Relaxed structures from a DFT study of these cases:
- an O vacancy with added H near the interface of amorphous Al2O3 on amorphous InGa3Zn2O8
- an O vacancy near the interface of amorphous Al2O3 on amorphous InGa3Zn2O8

They can include metastable forms and reference structures, such as a clean host or a free molecule. Learned potentials proposed many of the starting structures, and made any amorphous part.

A periodic cell (Al52Ga30HIn10O157Zn20, charge +3), relaxed in r2SCAN:
270
Lattice="11 0 0 0 11 0 0 0 25.3497" pbc="T T T"
O 7.877 9.345 0.206
Ga 8.359 4.038 0.341
O 0.305 9.883 0.306
In 2.497 3.861 0.505
O 5.53 7.081 0.54
Zn 7.581 0.292 0.676
Zn 3.624 0.648 0.738
Ga 9.598 9.085 0.946
Ga 5.511 5.171 1.01
Ga 3.439 7.291 1.032
O 8.988 5.561 1.15
O 5.817 3.17 1.205
O 3.662 5.415 1.217
O 1.542 7.729 1.221
In 0.042 6.2 1.326
O 8.976 2.866 1.6
O 3.012 2.244 1.702
O 3.315 10.032 1.707
O 0.357 0.979 1.8
Zn 10.915 2.844 1.759
Zn 1.455 9.688 1.944
O 6.265 0.331 2.137
O 8.987 10.559 2.107
O 0.833 4.425 2.31
O 9.876 7.81 2.34
Ga 6.035 2.063 2.627
O 6.015 5.506 2.804
Zn 8.322 6.428 2.81
O 3.966 7.77 2.782
O 7.216 8.011 2.944
Ga 10.265 0.348 3.206
Zn 8.711 3.637 3.34
Ga 5.64 7.273 3.405
Ga 3.87 9.815 3.44
In 7.286 10.008 3.443
Ga 2.838 1.982 3.49
O 0.384 9.822 3.616
O 0.929 6.683 3.806
O 7.286 2.423 3.922
O 4.656 2.524 3.868
Zn 4.78 4.562 3.921
Ga 10.718 8.066 3.98
O 2.881 0.297 4.108
Ga 1.284 4.778 4.084
O 9.994 1.898 4.25
O 8.716 5.244 4.306
Zn 2.771 7.112 4.309
O 5.439 9.714 4.38
O 1.762 2.927 4.588
O 3.11 5.209 4.674
O 8.705 10.684 4.87
O 2.968 8.874 5.018
Zn 1.633 10.325 5.144
Ga 8.301 1.512 5.212
O 5.223 7.2 5.209
Ga 5.478 2.431 5.578
O 5.903 4.24 5.619
O 10.006 7.977 5.632
O 0.514 4.688 5.814
Zn 10.686 2.902 5.874
Ga 4.627 8.831 5.985
O 6.646 1.11 6.087
In 7.795 4.999 6.218
Zn 4.787 5.824 6.42
O 8.735 2.866 6.487
In 2.422 3.842 6.553
Zn 10.734 6.308 6.595
O 4.034 2.422 6.734
In 9.111 9.57 6.672
O 0.536 10.283 6.667
O 4.518 10.44 6.975
O 7.075 9.151 7.176
O 0.937 2.433 7.425
O 1.327 7.056 7.426
Ga 6.297 10.797 7.386
O 9.176 5.744 7.497
Zn 1.5 0.565 7.747
O 3.619 5.078 7.748
O 6.307 5.984 7.657
O 4.202 8.038 7.779
Ga 0.838 8.738 7.757
O 8.828 0.249 8.045
Ga 4.43 1.916 8.451
In 8.016 2.211 8.458
O 10.1 8.869 8.473
O 6.114 1.167 8.681
Zn 2.869 6.704 8.662
Ga 3.841 9.787 8.66
In 6.169 7.817 8.755
O 3.129 0.744 8.896
O 2.006 9.549 8.871
Ga 5.452 4.82 8.956
O 7.122 3.982 9.128
Ga 0.354 2.723 9.192
Zn 8.767 5.104 9.248
O 9.633 3.209 9.498
O 5.475 9.703 9.599
O 0.223 0.87 9.706
O 4.5 3.291 9.662
Ga 9.577 10.905 9.743
O 1.605 3.954 9.77
O 4.853 6.302 9.949
Ga 9.478 7.9 9.895
O 7.745 7.363 10.008
Zn 1.879 0.065 10.35
O 10.013 6.224 10.384
Zn 6.29 0.223 10.54
O 8.198 0.977 10.541
O 2.039 6.961 10.539
Ga 3.063 3.358 10.789
O 9.774 9.464 10.978
In 0.745 5.414 11.113
O 2.956 9.829 11.299
O 2.442 1.78 11.533
In 9.119 2.575 11.601
Zn 7.859 6.306 11.714
Ga 4.454 6.351 11.736
Ga 2.144 8.307 11.81
O 10.978 3.527 11.931
O 5.31 1.001 12.03
O 3.482 4.699 12.009
O 8.258 4.467 12.159
Zn 3.653 0.182 12.488
O 6.085 6.826 12.463
O 10.285 1.12 12.826
Ga 1.07 1.578 12.796
Ga 9.826 9.094 12.81
O 3.474 7.501 12.87
O 8.494 7.803 13.017
O 0.616 8.341 12.975
O 0.621 5.647 13.263
Ga 6.168 1.837 13.375
O 1.958 0.089 13.507
Ga 6.723 8.245 13.518
O 8.016 2.125 13.62
O 5.965 3.661 13.589
Al 0.021 4.061 13.626
Zn 4.083 4.106 13.707
Al 7.814 4.039 13.801
O 6.582 10.035 13.77
O 1.231 2.869 14.078
Al 0.682 7.067 14.242
O 9.703 10.043 14.391
Ga 9.456 0.974 14.554
O 9.563 4.04 14.623
Al 3.707 7.527 14.649
O 7.514 5.45 14.948
O 4.13 5.729 14.922
O 5.719 7.616 15.049
O 5.509 1.334 15.093
O 3.353 9.278 15.101
Al 1.992 10.479 15.128
O 2.081 6.854 15.255
O 10.318 7.304 15.315
Al 6.506 10.825 15.315
O 3.258 3.437 15.46
Al 5.771 5.838 15.549
Al 1.496 2.527 15.827
Al 2.557 5.172 15.844
Al 8.758 6.569 15.774
O 8.098 0.433 15.878
Al 9.939 9.024 15.861
O 2.308 0.953 16.044
O 10.556 1.923 15.95
Al 4.765 2.677 16.089
O 0.661 9.682 16.07
O 0.88 4.313 16.17
O 8.258 8.254 16.155
O 5.762 4.11 16.332
Al 9.965 3.63 16.386
O 5.803 9.794 16.538
Al 4.124 9.374 16.7
Al 7.359 4.581 16.882
Al 6.554 8.128 16.873
O 8.155 3.008 17.021
O 9.08 5.271 17.032
O 6.696 6.297 17.083
O 4.298 7.723 17.205
Al 8.092 1.295 17.41
O 4.355 1.993 17.624
O 2.765 5.353 17.597
O 2.999 10.216 17.667
O 1.655 2.551 17.811
Al 1.225 9.647 17.784
Al 2.774 1.036 17.907
O 6.63 0.737 18.238
O 10.441 3.531 18.22
Al 1.315 4.379 18.189
Al 3.033 7.007 18.173
O 1.576 8.006 18.28
O 10.31 9.125 18.253
O 9.451 0.884 18.481
Al 0.043 1.843 18.526
O 6.967 8.66 18.542
O 0.991 0.221 18.616
O 0.304 5.848 18.552
Al 9.737 5.156 18.855
Al 10.922 7.528 19.004
Al 5.233 1.68 19.128
O 9.056 6.836 19.238
Al 6.515 10.269 19.338
Al 9.573 10.338 19.377
H 7.141 3.096 19.504
O 6.224 3.381 19.625
O 3.55 0.965 19.667
Al 7.487 7.426 19.701
O 3.589 6.8 19.838
O 6.088 6.328 19.948
O 4.99 9.473 19.931
O 1.89 4.285 20.044
O 0.529 1.904 20.265
O 8.053 10.204 20.263
Al 1.041 0.164 20.501
O 5.967 0.864 20.533
O 9.777 4.702 20.58
Al 4.994 7.78 20.64
O 2.174 9.741 20.605
O 0.291 7.505 20.733
Al 3.788 10.503 20.699
Al 6.008 4.808 20.77
Al 2.965 5.478 20.807
O 10.507 10.349 20.839
Al 1.351 3.056 21.23
O 4.356 4.468 21.34
O 6.852 8.163 21.292
Al 0.128 5.839 21.537
Al 1.835 8.171 21.595
Al 6.829 1.501 21.892
O 3.749 8.222 21.918
Al 7.771 9.536 21.901
O 7.283 4.862 22.038
O 1.895 6.242 21.968
O 8.424 2.321 22.072
Al 9.006 4.256 22.122
O 1.107 0.421 22.287
O 2.702 2.495 22.302
O 0.375 3.993 22.364
O 3.99 10.984 22.46
Al 4.183 3.354 22.73
O 9.807 5.995 22.748
Al 10.738 10.22 22.663
O 6.938 10.897 22.744
O 5.74 2.521 22.837
O 9.228 9.077 22.784
Al 2.553 0.855 23.083
O 5.125 6.288 23.125
O 0.941 8.856 23.071
Al 6.695 5.748 23.487
Al 4.28 7.744 23.516
Al 9.344 7.465 23.588
Al 5.351 10.69 23.587
Al 8.954 1.861 23.729
O 10.13 0.565 23.972
O 9.366 3.67 24.003
Al 0.161 3.994 24.104
O 7.668 7.103 24.052
O 5.473 9.004 24.053
O 4.118 3.473 24.472
O 2.951 7.887 24.63
O 2.192 0.537 24.732
O 7.581 1.853 24.827
Al 5.785 2.561 24.79
O 6.732 4.577 24.846
Al 1.147 8.369 24.816
O 5.154 0.834 24.889
O 1 5.204 25.007
O 10.379 7.681 24.996
O 0.617 2.611 25.104
Al 6.67 8.166 25.101
Al 0.509 0.74 25.318

A periodic cell (Al52Ga30HIn10O157Zn20, charge +3), relaxed in r2SCAN:
270
Lattice="11 0 0 0 11 0 0 0 25.3497" pbc="T T T"
Ga 8.295 3.934 0.218
O 7.868 9.428 0.185
O 5.41 7.125 0.263
O 0.234 9.882 0.283
In 2.425 3.874 0.498
Zn 3.587 0.663 0.696
Zn 7.619 0.409 0.761
Ga 5.464 5.235 0.928
Ga 9.55 9.093 0.942
O 8.867 5.475 1.149
Ga 3.308 7.292 1.053
O 5.817 3.239 1.189
O 3.613 5.437 1.189
O 1.434 7.716 1.229
In 10.915 6.164 1.28
O 8.909 2.827 1.586
O 2.982 2.264 1.682
O 3.259 10.071 1.706
O 0.323 0.952 1.787
Zn 10.844 2.82 1.751
Zn 1.396 9.748 1.915
O 8.957 10.573 2.122
O 6.244 0.387 2.154
O 0.756 4.42 2.305
O 9.797 7.798 2.325
Ga 6.008 2.125 2.61
O 5.955 5.605 2.724
Zn 8.201 6.45 2.737
O 3.903 7.793 2.76
O 7.121 8.072 2.808
Ga 10.241 0.353 3.217
Zn 8.63 3.738 3.241
Ga 5.581 7.351 3.408
Ga 3.816 9.845 3.432
In 7.248 10.037 3.442
Ga 2.813 2.004 3.47
O 0.345 9.813 3.608
O 4.624 2.576 3.842
O 0.882 6.688 3.826
O 7.256 2.495 3.915
Zn 4.755 4.621 3.864
Ga 10.661 8.056 3.955
O 2.853 0.327 4.121
Ga 1.242 4.787 4.067
O 9.991 1.896 4.258
O 8.653 5.307 4.266
Zn 2.714 7.13 4.312
O 5.396 9.689 4.351
O 1.742 2.945 4.577
O 3.08 5.231 4.643
O 8.668 10.71 4.86
O 2.932 8.89 5.016
Zn 1.588 10.335 5.126
Ga 8.286 1.56 5.177
O 5.205 7.22 5.209
Ga 5.474 2.485 5.54
O 5.884 4.296 5.57
O 9.975 8.001 5.624
O 0.492 4.698 5.81
Zn 10.676 2.907 5.867
O 6.62 1.136 6.035
Ga 4.582 8.839 5.986
In 7.789 5.03 6.19
Zn 4.777 5.831 6.414
O 8.713 2.9 6.474
In 2.414 3.86 6.528
Zn 10.724 6.333 6.571
O 4.044 2.456 6.718
In 9.116 9.611 6.662
O 0.516 10.303 6.668
O 4.508 10.451 6.965
O 7.082 9.186 7.177
Ga 6.288 10.828 7.336
O 0.941 2.442 7.418
O 1.305 7.08 7.428
O 9.164 5.773 7.481
Zn 1.515 0.576 7.74
O 3.596 5.1 7.735
O 6.302 5.996 7.652
O 4.195 8.053 7.784
Ga 0.827 8.763 7.761
O 8.861 0.288 8.028
Ga 4.443 1.938 8.43
In 8.034 2.229 8.455
O 10.092 8.918 8.496
O 6.128 1.179 8.654
Zn 2.855 6.715 8.653
In 6.177 7.838 8.747
Ga 3.849 9.806 8.665
O 3.146 0.767 8.893
O 2.008 9.583 8.855
Ga 5.471 4.836 8.959
O 7.137 3.996 9.139
Ga 0.371 2.729 9.187
Zn 8.783 5.111 9.225
O 9.654 3.225 9.502
O 4.512 3.309 9.647
O 5.474 9.712 9.609
O 0.239 0.883 9.713
Ga 9.604 10.897 9.721
O 1.623 3.955 9.781
Ga 9.479 7.92 9.908
O 4.872 6.313 9.951
O 7.744 7.39 10.018
Zn 1.894 0.079 10.351
O 10.003 6.233 10.39
Zn 6.317 0.231 10.52
O 8.226 0.974 10.533
O 2.025 6.965 10.524
Ga 3.088 3.364 10.794
O 9.803 9.473 10.995
In 0.739 5.412 11.104
O 2.97 9.829 11.289
O 2.478 1.781 11.541
In 9.157 2.554 11.61
Ga 4.518 6.331 11.743
Zn 7.917 6.292 11.711
Ga 2.176 8.297 11.8
O 0.014 3.506 11.941
O 5.355 1.005 12.03
O 3.541 4.686 12.024
O 8.314 4.456 12.183
Zn 3.697 0.181 12.465
O 6.142 6.799 12.479
Ga 1.119 1.573 12.82
Ga 9.872 9.092 12.824
O 10.333 1.11 12.863
O 3.52 7.489 12.851
O 8.553 7.787 13.025
O 0.662 8.336 12.988
O 0.644 5.639 13.251
Ga 6.207 1.84 13.382
O 2.022 0.086 13.518
Ga 6.784 8.23 13.521
O 8.059 2.118 13.632
O 6.011 3.664 13.614
Al 0.065 4.051 13.629
Zn 4.12 4.093 13.73
Al 7.865 4.022 13.819
O 6.644 10.021 13.763
O 1.29 2.877 14.095
Al 0.728 7.049 14.242
O 9.755 10.019 14.422
Ga 9.506 0.952 14.587
Al 3.752 7.502 14.625
O 9.624 4.032 14.654
O 4.187 5.72 14.949
O 7.576 5.417 14.988
O 5.553 1.324 15.098
O 5.787 7.59 15.054
O 3.409 9.241 15.113
Al 2.065 10.47 15.135
O 2.134 6.831 15.244
O 10.378 7.267 15.336
Al 6.565 10.82 15.304
O 3.315 3.433 15.495
Al 5.83 5.814 15.569
Al 1.569 2.525 15.846
Al 8.816 6.542 15.806
O 8.139 0.437 15.895
Al 2.62 5.177 15.889
Al 10.008 8.986 15.88
O 10.637 1.903 15.972
O 2.377 0.946 16.054
Al 4.816 2.652 16.123
O 0.735 9.659 16.077
O 0.954 4.311 16.216
O 8.32 8.222 16.184
Al 10.009 3.586 16.399
O 5.808 4.09 16.368
O 5.869 9.784 16.513
Al 4.204 9.35 16.698
Al 7.41 4.548 16.904
Al 6.58 8.105 16.862
O 8.22 2.979 17.008
O 9.108 5.264 17.108
O 6.749 6.271 17.114
O 4.453 7.718 17.259
Al 8.104 1.27 17.457
O 4.422 1.986 17.668
O 2.833 5.368 17.654
O 3.094 10.215 17.653
O 1.722 2.539 17.836
Al 1.355 9.641 17.765
Al 2.849 1.029 17.933
O 10.498 3.484 18.22
Al 1.365 4.37 18.199
O 1.775 7.993 18.231
O 6.657 0.691 18.291
Al 3.238 6.988 18.271
O 10.403 8.998 18.263
O 9.51 0.799 18.443
Al 0.091 1.784 18.498
O 0.271 5.846 18.511
O 6.999 8.64 18.521
O 1.051 0.189 18.592
Al 9.775 5.026 18.874
Al 0.237 7.524 18.966
Al 5.276 1.63 19.194
Al 9.605 10.248 19.345
Al 6.494 10.203 19.392
O 8.876 6.681 19.529
O 3.582 0.9 19.682
Al 7.265 7.413 19.717
O 5.994 6.247 19.992
O 3.555 6.811 19.997
O 5.001 9.302 20.007
O 6.165 3.072 20.059
O 1.834 4.323 20.092
O 0.545 1.866 20.247
O 8.091 10.149 20.228
Al 1.074 0.13 20.487
H 9.139 6.524 20.459
O 5.932 0.605 20.595
O 9.803 4.625 20.597
O 2.181 9.709 20.578
O 0.374 7.423 20.693
Al 3.837 10.419 20.732
Al 5.951 4.692 20.777
O 10.542 10.294 20.798
Al 2.927 5.471 20.913
Al 4.977 7.661 20.993
Al 1.303 3.034 21.243
O 6.882 8.165 21.326
Al 6.704 1.94 21.452
O 4.298 4.494 21.457
Al 0.197 5.782 21.614
Al 1.856 8.173 21.648
Al 7.799 9.579 21.883
O 8.36 2.362 22.004
O 7.243 4.877 22.026
Al 8.944 4.209 22.147
O 1.905 6.249 22.097
O 3.652 8.369 22.061
O 1.1 0.37 22.276
O 2.646 2.449 22.296
O 0.395 4.01 22.396
O 4.017 0.025 22.471
O 9.756 6.109 22.587
Al 10.73 10.187 22.628
Al 4.108 3.296 22.736
O 9.232 9.069 22.745
O 7.201 0.045 22.842
O 5.677 2.482 22.807
O 5.202 6.612 22.786
Al 2.536 0.808 23.08
O 0.893 8.826 23.075
Al 6.646 5.843 23.41
Al 8.504 1.31 23.462
Al 5.465 10.884 23.523
Al 9.321 7.481 23.555
Al 4.295 7.896 23.638
O 10.023 0.484 23.878
O 9.285 3.89 23.955
O 7.651 7.144 24.048
O 5.53 9.176 24.003
Al 0.047 3.945 24.118
O 4.057 3.503 24.462
O 2.125 0.533 24.726
O 6.592 4.626 24.749
O 2.904 7.954 24.681
O 7.56 1.943 24.826
Al 5.744 2.639 24.774
Al 1.08 8.366 24.823
O 5.139 0.916 24.894
O 0.921 5.168 25.003
O 10.322 7.66 24.99
O 0.515 2.577 25.105
Al 6.668 8.261 25.053
Al 0.418 0.739 25.272

A periodic cell (Al52Ga30HIn10O157Zn20, charge +3), relaxed in r2SCAN:
270
Lattice="11 0 0 0 11 0 0 0 25.3497" pbc="T T T"
Ga 8.358 3.944 0.237
O 7.876 9.414 0.198
O 0.271 9.898 0.283
In 2.469 3.898 0.495
O 5.511 7.177 0.513
Zn 3.59 0.672 0.702
Zn 7.622 0.386 0.764
Ga 9.579 9.099 0.934
Ga 5.508 5.227 0.982
Ga 3.435 7.341 1.011
O 5.788 3.204 1.214
O 3.659 5.464 1.172
O 8.95 5.481 1.157
O 1.521 7.731 1.192
In 10.991 6.192 1.272
O 8.936 2.822 1.596
O 2.983 2.271 1.688
Zn 10.879 2.853 1.711
O 3.293 10.071 1.708
O 0.34 0.981 1.771
Zn 1.432 9.716 1.912
O 8.974 10.567 2.133
O 6.259 0.363 2.17
O 0.802 4.433 2.299
O 9.851 7.807 2.318
Ga 6.013 2.1 2.629
O 5.99 5.555 2.786
Zn 8.278 6.429 2.754
O 3.943 7.804 2.781
O 7.207 8.031 2.971
Ga 10.272 0.373 3.186
Zn 8.661 3.693 3.269
Ga 5.617 7.314 3.412
Ga 3.844 9.844 3.44
Ga 2.812 2.001 3.474
In 7.268 10.026 3.467
O 0.364 9.826 3.601
O 0.905 6.698 3.822
O 7.259 2.473 3.938
O 4.628 2.556 3.866
Zn 4.76 4.596 3.897
Ga 10.684 8.071 3.962
O 2.856 0.321 4.118
Ga 1.255 4.795 4.069
O 9.992 1.886 4.262
O 8.699 5.269 4.286
Zn 2.747 7.13 4.29
O 5.409 9.729 4.39
O 1.741 2.942 4.585
O 3.088 5.224 4.662
O 8.663 10.701 4.904
O 2.938 8.887 5.027
Zn 1.595 10.326 5.127
Ga 8.297 1.545 5.2
O 5.198 7.219 5.217
Ga 5.477 2.47 5.561
O 5.89 4.281 5.609
O 10.013 8.014 5.64
O 0.504 4.704 5.815
Zn 10.696 2.905 5.852
Ga 4.589 8.841 5.988
O 6.638 1.151 6.094
In 7.801 5.014 6.193
Zn 4.79 5.839 6.432
O 8.736 2.893 6.488
In 2.424 3.868 6.532
Zn 10.728 6.331 6.574
O 4.036 2.445 6.732
In 9.115 9.601 6.686
O 0.54 10.304 6.687
O 4.511 10.445 6.992
O 7.086 9.176 7.211
O 0.944 2.441 7.424
Ga 6.293 10.818 7.362
O 9.161 5.787 7.488
O 1.289 7.073 7.472
Zn 1.552 0.588 7.713
O 6.31 5.993 7.676
O 3.608 5.098 7.756
O 4.198 8.044 7.798
Ga 0.829 8.765 7.78
O 8.85 0.277 8.061
Ga 4.441 1.928 8.441
In 8.023 2.218 8.454
O 10.097 8.932 8.534
O 6.119 1.165 8.688
Zn 2.856 6.717 8.66
Ga 3.851 9.789 8.682
In 6.176 7.832 8.765
O 3.134 0.763 8.902
O 2.016 9.556 8.89
Ga 5.469 4.831 8.972
Ga 0.358 2.71 9.186
O 7.135 3.985 9.153
Zn 8.79 5.093 9.218
O 9.644 3.214 9.509
O 5.466 9.698 9.639
O 4.508 3.301 9.659
O 0.22 0.879 9.755
O 1.597 3.948 9.789
Ga 9.591 10.886 9.756
Ga 9.475 7.918 9.932
O 4.891 6.306 9.987
O 7.733 7.416 10.064
Zn 1.88 0.061 10.346
O 9.991 6.225 10.403
Zn 6.311 0.219 10.539
O 8.211 0.967 10.565
O 2.048 6.957 10.551
Ga 3.069 3.358 10.782
O 9.764 9.458 11.048
In 0.737 5.416 11.107
O 2.976 9.839 11.304
O 2.461 1.784 11.546
In 9.136 2.559 11.612
Zn 7.886 6.282 11.697
Ga 4.495 6.33 11.769
Ga 2.188 8.306 11.809
O 10.969 3.532 11.965
O 3.514 4.682 12.016
O 5.353 1.003 12.056
O 8.259 4.453 12.19
Zn 3.678 0.201 12.474
O 6.127 6.758 12.54
Ga 1.084 1.569 12.806
O 10.3 1.092 12.866
O 3.514 7.497 12.891
Ga 9.855 9.066 12.877
O 0.664 8.352 12.987
O 8.568 7.708 13.112
O 0.683 5.654 13.264
Ga 6.196 1.855 13.395
O 1.998 0.097 13.517
Al 0.063 4.08 13.648
Ga 6.79 8.18 13.562
O 8.046 2.143 13.669
O 5.973 3.674 13.656
Zn 4.051 4.051 13.708
Al 7.827 4.025 13.823
O 6.633 9.966 13.79
O 1.27 2.874 14.076
Al 0.759 7.08 14.235
O 9.733 9.981 14.486
Ga 9.495 0.915 14.595
O 9.595 4.172 14.658
Al 3.728 7.517 14.679
O 4.128 5.701 14.908
O 5.529 1.309 15.098
O 7.496 5.397 15.083
O 5.805 7.54 15.127
O 3.428 9.278 15.102
Al 2.064 10.478 15.13
O 2.122 6.856 15.283
Al 6.533 10.808 15.303
O 10.441 7.286 15.361
O 3.281 3.421 15.48
Al 5.737 5.751 15.545
Al 8.927 6.461 15.673
Al 1.527 2.511 15.829
O 8.113 0.395 15.899
O 10.6 1.921 15.914
Al 2.56 5.16 15.857
Al 10.02 8.976 15.996
O 2.371 0.954 16.051
Al 4.767 2.627 16.114
O 0.757 9.665 16.064
O 0.896 4.301 16.16
O 8.308 8.079 16.16
Al 10.009 3.605 16.397
O 5.765 4.065 16.389
O 5.847 9.769 16.532
Al 4.168 9.351 16.722
Al 7.418 4.475 16.815
Al 6.634 8.144 16.819
O 8.218 2.941 16.918
O 9.054 5.257 17.068
O 6.539 6.207 17.249
O 4.267 7.68 17.175
Al 8.09 1.266 17.434
O 2.776 5.337 17.606
O 4.397 1.975 17.663
O 3.053 10.216 17.671
O 1.673 2.543 17.808
Al 1.306 9.651 17.771
Al 2.811 1.038 17.934
H 6.045 6.138 18.106
O 10.278 9.1 18.107
O 10.454 3.512 18.218
Al 1.331 4.364 18.217
Al 3.017 6.996 18.184
O 6.645 0.702 18.27
O 1.575 8.005 18.284
O 9.48 0.862 18.456
Al 0.061 1.827 18.535
O 0.299 5.83 18.523
O 6.967 8.581 18.516
O 1.01 0.206 18.596
Al 9.738 5.133 18.888
Al 10.916 7.509 18.975
Al 5.261 1.652 19.193
O 9.083 6.844 19.246
Al 6.495 10.202 19.333
Al 9.593 10.306 19.321
O 3.544 0.961 19.684
Al 7.527 7.425 19.749
O 3.632 6.761 19.826
O 4.94 9.383 19.829
O 6.163 6.221 19.862
O 1.897 4.287 20.047
O 6.175 3.07 20.058
O 8.079 10.108 20.195
O 0.548 1.894 20.259
Al 1.074 0.156 20.491
O 5.906 0.594 20.575
O 9.773 4.686 20.596
O 2.202 9.748 20.585
O 0.305 7.516 20.689
Al 4.976 7.765 20.659
Al 3.847 10.488 20.699
Al 6.003 4.706 20.78
Al 2.954 5.488 20.835
O 10.535 10.317 20.774
Al 1.338 3.061 21.24
O 6.804 8.181 21.271
O 4.332 4.539 21.419
Al 6.703 1.92 21.461
Al 0.118 5.852 21.544
Al 1.829 8.187 21.579
O 3.734 8.266 21.896
Al 7.771 9.573 21.877
O 8.361 2.363 21.991
O 1.886 6.282 21.961
O 7.256 4.89 22.053
Al 8.969 4.236 22.153
O 1.102 0.392 22.275
O 2.686 2.473 22.29
O 0.405 4.033 22.361
O 4.02 10.993 22.463
Al 10.729 10.19 22.617
Al 4.138 3.357 22.735
O 9.79 6.066 22.686
O 9.22 9.054 22.717
O 7.189 0.054 22.811
O 5.687 2.502 22.803
Al 2.553 0.828 23.069
O 5.149 6.426 23.093
O 0.924 8.844 23.051
Al 8.524 1.339 23.465
Al 6.679 5.792 23.486
Al 4.302 7.874 23.507
Al 5.467 10.853 23.526
Al 9.334 7.478 23.571
O 10.027 0.474 23.869
O 9.308 3.828 23.954
O 5.549 9.129 23.959
Al 0.078 3.969 24.086
O 7.666 7.136 24.065
O 4.086 3.495 24.468
O 2.969 7.997 24.625
O 2.148 0.542 24.715
O 7.561 1.912 24.837
Al 5.756 2.617 24.794
O 6.666 4.601 24.833
Al 1.135 8.39 24.802
O 5.144 0.891 24.888
O 0.961 5.176 24.989
O 10.36 7.693 24.986
O 0.541 2.591 25.079
Al 6.67 8.246 25.063
Al 0.443 0.752 25.261
